Relaxed structures from a DFT study of the gas-phase protolysis Ir(MeCp)(cod) + HCOOH → Ir(HCOO)(cod) + MeCpH; MeCpH: 1-methylcyclopentadiene, cod: 1,5-cyclooctadiene

They can include metastable forms and fragments. Learned potentials proposed many of the starting structures.

The reactants' complex (15 C, 21 H, 1 Ir and 2 O atoms, singlet), relaxed in ωB97X-D3(BJ):
39
pbc="F F F"
Ir 0.542 -0.026 0.277
C 1.511 -3.133 1.099
H 2.165 -3.244 0.222
H 0.522 -3.543 0.845
H 1.93 -3.743 1.916
C 1.408 -1.695 1.515
C 0.329 -1.115 2.268
H -0.571 -1.642 2.584
C 0.635 0.25 2.525
H 0.012 0.967 3.058
C 1.904 0.531 1.911
H 2.424 1.488 1.943
C 2.403 -0.682 1.328
H 3.365 -0.815 0.834
C -1.06 -0.685 -0.943
H -1.664 -1.457 -0.45
C 0.203 -1.13 -1.47
H 0.435 -2.192 -1.322
C 0.869 -0.533 -2.7
H 0.344 -0.846 -3.622
H 1.883 -0.961 -2.76
C 0.973 0.994 -2.6
H 0.124 1.482 -3.103
H 1.873 1.345 -3.13
C 1.034 1.445 -1.14
H 1.965 1.949 -0.856
C -0.146 1.839 -0.418
H -0.024 2.615 0.348
C -1.529 1.813 -1.052
H -2.258 2.097 -0.278
H -1.605 2.592 -1.834
C -1.879 0.424 -1.611
H -1.722 0.386 -2.702
H -2.95 0.219 -1.458
O -2.167 2.151 2.643
C -2.919 1.239 2.412
H -3.944 1.163 2.832
O -2.663 0.188 1.635
H -1.752 0.263 1.251
